AgTl3P2Se2 (P-4m2)

This crystal was built from AgIn3P2Se2 (P-4m2; itself a constructed crystal) by replacing In by Tl.

The geometry is from r2SCAN (our DFT code, 500 eV cutoff) under symmetry constraints. Single-point runs followed with the hybrid HSE06 (VASP).

Computing times, on virtual CPUs of a shared AMD EPYC server
Method | k-points | One run
r2SCAN (our DFT code) | 6×6×2 | 59 s on 1 CPU
r2SCAN+D3(BJ) (VASP) | 6×6×2 | not given
SOGGA11-X (VASP) | 3×3×1 | not given
HSE06 (VASP) | 3×3×1 | not given
One run is the wall time to compute the 8-atom cell from scratch, at fixed geometry with those k-points, plus any analysis of its bands, orbitals and charges, which differs between methods.

Spin-orbit coupling is left out of the properties listed below, though the crystal holds Tl. The formation energy's elemental references include orthorhombic P. For the thermal conductivity, force constants were fitted to randomly displaced supercells, with k-meshes of their own, for the phonons' Boltzmann equation with three-phonon, four-phonon and isotope scattering. The crystal is perfect, ordered and at its 0 K volume, and conduction and scattering by electrons are left out. With r2SCAN or PBEsol, half of about 90 measured crystals came within a fifth and nine in ten within a factor of 2, not counting the softest and most anharmonic, for which no value is given. Where a gap was too narrow for Born charges, long-range dipole forces are left out, which in tests changed a value by up to about 10%. A learned potential lacks long-range dipole forces, and is typically 10 to 25% from DFT. A review of the runs doubts the band gap from HSE06 (VASP) and SOGGA11-X (VASP), as the run may have ended in a false, metastable or unconverged electronic or spin state. A review of the runs doubts the band gap from HSE06 (VASP) and SOGGA11-X (VASP), as the k-mesh, or the interpolation on it, may be too coarse.

{"space_group": "P-4m2 (No. 115)", "abc_angstrom": [4.307, 4.307, 12.279], "angles": [90, 90, 90], "sites": [["P", "2g", 0, 0.5, 0.3779], ["Se", "2g", 0.5, 0, 0.1238], ["Ag", "1a", 0, 0, 0], ["Tl", "1d", 0, 0, 0.5], ["Tl", "2f", 0.5, 0.5, 0.2568]]}

At 0 K, r2SCAN finds no imaginary vibration at the zone centre.

Band gap (eV): r2SCAN gives 0.00, HSE06 gives 0.15
Formation energy (eV/atom): r2SCAN gives −0.049
Volume per atom (Å³): r2SCAN gives 28.47
Mean lattice thermal conductivity at 300 K (W/(m K)): r2SCAN gives 2.11

It has no band gap in r2SCAN. With a new fit of force constants to other supercells, with denser k-meshes, and a denser mesh of phonons, r2SCAN gives a mean lattice thermal conductivity at 300 K of 1.85 W/(m K). The machine-learned potential PET-OMAD-S disagrees on the mean lattice thermal conductivity at 300 K, giving 4.37 W/(m K). SOGGA11-X typically makes a semiconductor's gap 1.6 eV too wide. The hybrid SOGGA11-X in the program VASP disagrees on the band gap, giving 0.94 eV.